Relaxed surfaces of Cs4ZnHg3Al2In2Te12 (C2/c)

Miller indices refer to the conventional cell with roughly a = 12.5 Å, b = 12.5 Å, c = 24.4 Å, beta = 97.5°. A slab's termination, or an adsorbate's site, needn't be the most stable one. Unless it was free, the lattice is the bulk crystal's, which may come from another functional.

A (001) slab (4 Al, 8 Cs, 6 Hg, 4 In, 24 Te and 2 Zn atoms), relaxed in r2SCAN:
48
Lattice="8.8549 0 0 -0.0156 8.8548 0 0 0 37.8787" pbc="T T F"
Te 8.738 7.906 8.142
Te 4.567 8.003 8.175
Cs 8.826 3.265 8.859
Cs 4.485 3.095 8.977
In 2.216 7.844 9.736
Al 6.664 7.854 9.788
Te 2.242 5.392 11.082
Te 6.617 5.542 11.065
Te 6.767 1.152 11.326
Te 2.147 1.278 11.35
Hg 0.021 5.54 12.816
Zn 0.052 1.073 12.926
Hg 4.401 5.57 12.884
Hg 4.438 1.099 12.983
Te 8.806 3.224 14.507
Te 8.661 7.819 14.482
Te 4.466 3.366 14.712
Te 4.623 7.724 14.693
Al 2.153 3.31 15.945
In 2.156 7.75 15.96
Cs 6.808 5.494 17.028
Cs 6.663 1.148 17.158
Te 2.143 1.222 17.595
Te 2.016 5.413 17.563
Te 6.823 3.442 20.316
Te 6.696 7.633 20.284
Cs 2.176 7.707 20.721
Cs 2.031 3.36 20.851
In 6.683 1.105 21.919
Al 6.686 5.545 21.933
Te 4.217 1.131 23.185
Te 4.373 5.489 23.166
Te 0.178 1.036 23.397
Te 0.033 5.631 23.372
Hg 4.401 7.756 24.896
Hg 4.438 3.285 24.995
Zn 8.787 7.782 24.953
Hg 8.818 3.315 25.062
Te 6.692 7.577 26.528
Te 2.072 7.703 26.553
Te 2.222 3.313 26.813
Te 6.597 3.463 26.797
Al 2.175 1.001 28.091
In 6.623 1.011 28.143
Cs 4.355 5.76 28.901
Cs 0.013 5.59 29.019
Te 0.102 0.949 29.737
Te 4.272 0.852 29.704

A (110) slab (8 Al, 16 Cs, 12 Hg, 8 In, 48 Te and 4 Zn atoms), relaxed in r2SCAN:
96
Lattice="8.8549 0 0 -2.2485 24.2869 0 0 0 33.6539" pbc="T T F"
Te 1.104 4.488 8.145
Te 5.51 4.343 8.392
Cs 5.833 10.759 8.662
Te 0.847 11.11 8.716
Hg 7.763 5.834 9.181
Hg 3.286 5.89 9.153
Te 3.316 16.872 9.181
Te -1.116 17.031 9.516
Al 5.514 15.963 10.04
Cs 3.257 22.458 10.486
In 1.096 3.029 10.569
Te 3.431 1.422 10.738
Te 7.636 1.382 10.681
Al 5.548 3.026 10.672
Cs -1.126 22.681 10.652
Te 3.475 8.076 10.754
In 0.998 9.488 10.843
Te 7.534 7.838 10.999
Cs 1.108 14.152 10.981
Te 5.472 13.701 11.357
Hg 3.256 18.025 11.723
Zn -1.167 18.204 11.851
Te 5.562 19.806 11.877
Te 0.988 19.813 12.017
Te 5.623 4.419 12.896
Zn 7.774 6.033 12.935
Hg 3.344 6.192 12.896
Te 1.056 4.473 12.953
Cs 5.461 10.335 13.38
Te 1.047 10.701 13.443
Te -0.942 16.466 13.834
In 5.551 15.006 13.894
Te 3.089 16.285 13.939
Al 1.059 21.045 14.352
In 5.495 21.044 14.36
Te 3.16 22.683 14.426
Te -1.029 22.702 14.556
Cs 7.709 1.576 14.812
Cs 3.348 1.715 14.763
Te 7.671 7.467 15.17
Te 3.35 7.63 15.332
Al 1.037 8.881 15.343
Cs 0.905 13.73 15.863
Te 5.672 13.19 16.045
Hg -1.156 17.805 16.276
Hg 3.305 17.84 16.259
Te 1.072 19.598 16.527
Te 5.503 19.548 16.693
Te 1.088 3.918 16.961
Te 5.519 3.867 17.127
Hg 3.285 5.625 17.395
Hg 7.746 5.661 17.378
Te 0.918 10.276 17.609
Cs 5.686 9.736 17.791
Al 5.554 14.585 18.311
Te 3.241 15.835 18.322
Te -1.08 15.999 18.484
Cs -1.119 21.89 18.842
Cs 3.243 21.751 18.891
Te 7.62 0.764 19.098
Te 3.431 0.783 19.228
In 1.096 2.422 19.294
Al 5.531 2.421 19.302
Te 3.502 7.181 19.715
Te 7.533 7 19.82
In 1.04 8.46 19.759
Te 5.544 12.765 20.211
Cs 1.129 13.131 20.274
Zn -1.183 17.432 20.719
Te 5.535 18.992 20.701
Hg 3.247 17.274 20.758
Te 0.968 19.046 20.758
Te 5.603 3.653 21.637
Te 1.029 3.659 21.777
Zn 7.758 5.262 21.803
Hg 3.334 5.44 21.931
Te 1.119 9.765 22.297
Cs 5.483 9.313 22.673
Te -0.943 15.628 22.655
In 5.593 13.977 22.811
Te 3.116 15.39 22.9
Te 3.16 22.044 22.916
Cs 7.716 0.784 23.001
Al 1.043 20.44 22.982
Te -1.045 22.084 22.973
In 5.495 20.436 23.084
Cs 3.333 1.008 23.168
Al 1.077 7.503 23.614
Te 7.707 6.435 24.138
Te 3.275 6.593 24.473
Hg -1.172 17.632 24.473
Hg 3.305 17.576 24.501
Te 5.744 12.355 24.938
Cs 0.758 12.707 24.992
Te 1.08 19.122 25.261
Te 5.487 18.978 25.509

A (11-1) slab (8 Al, 16 Cs, 12 Hg, 8 In, 48 Te and 4 Zn atoms), relaxed in r2SCAN with the first 48 atoms held:
96
Lattice="8.8549 0 0 -2.2641 25.0673 0 0 0 32.7615" pbc="T T F"
In 1.058 8.193 12.486
Te -0.943 15.936 12.559
Te 3.084 15.782 12.704
Te 3.523 6.953 12.809
Te 7.549 6.799 12.953
In 5.549 14.542 13.026
Te 1.09 19.823 13.927
In 1.1 2.311 14.136
Al 5.558 2.328 14.144
Te 5.486 19.837 14.091
Cs 5.529 9.968 14.33
Te 1.03 10.395 14.29
Hg 3.311 18.066 14.336
Hg -1.152 18.106 14.353
Te 7.635 0.727 14.594
Te 3.447 0.807 14.69
Zn 7.777 5.819 15.388
Hg 3.316 5.859 15.404
Cs -1.111 22.786 15.37
Cs 0.909 14.104 15.492
Cs 3.234 22.678 15.565
Te 5.683 13.619 15.711
Te 5.65 4.283 15.907
Te 1.013 4.35 16.029
Al 1.039 9.338 16.732
Te 7.677 7.941 17.014
Te 3.238 16.911 16.952
Te -1.087 17.126 17.041
Te 3.353 8.156 17.102
Al 5.552 15.729 17.322
Te 5.578 20.717 18.025
Te 0.941 20.784 18.147
Te 0.908 11.448 18.343
Cs 3.357 2.389 18.489
Cs 5.682 10.963 18.562
Hg 3.275 19.208 18.65
Cs 7.701 2.281 18.684
Zn -1.186 19.248 18.666
Te 3.144 24.26 19.364
Te -1.044 24.341 19.46
Hg 3.28 7.002 19.719
Hg 7.743 6.961 19.701
Cs 1.062 15.099 19.725
Te 5.561 14.672 19.764
Al 1.033 22.739 19.911
In 5.491 22.756 19.918
Te 1.105 5.23 19.963
Te 5.501 5.244 20.127
Te 3.296 5.518 8.334
Te 3.285 14.697 8.258
Te 7.705 5.437 8.353
Te -1.134 14.973 8.417
Al 1.055 6.57 8.876
Al 5.512 14.116 9.27
Te 5.593 18.493 9.436
Cs 5.57 8.462 9.584
Te 0.962 18.56 9.58
Te 0.979 9.003 9.805
Hg 3.278 16.954 9.995
Zn -1.165 17.019 10.099
Cs 3.344 0.044 10.321
Cs 5.463 24.988 10.686
Cs 1.062 12.854 10.773
Hg 7.731 4.719 11.042
Hg 3.322 4.764 11.02
Te 5.556 12.347 11.234
Te -1.031 22.121 11.239
Te 3.154 22.076 11.157
In 5.494 20.455 11.343
Te 1.119 2.952 11.448
Al 1.053 20.449 11.369
Te 5.513 2.963 11.602
In 1.036 10.746 21.078
Te -0.969 18.113 21.06
Te 3.098 17.996 21.294
Te 3.493 9.352 21.367
Te 7.559 9.161 21.509
In 5.554 16.619 21.801
Hg 3.328 20.445 22.288
Hg -1.231 20.468 22.253
Te 1.054 22.141 22.515
Al 5.541 4.573 22.644
In 1.099 4.613 22.664
Te 0.953 12.804 22.825
Te 5.48 22.126 22.789
Te 7.646 2.989 23.003
Cs 5.672 12.501 23.071
Cs 5.496 0.05 23.2
Te 3.419 3.065 23.163
Cs 1.138 0.152 23.254
Zn 7.768 7.568 23.462
Hg 3.302 7.672 23.482
Cs 0.836 16.157 24.262
Te 5.706 16.045 24.417
Te 5.641 6.447 24.497
Te 1.008 6.609 24.654
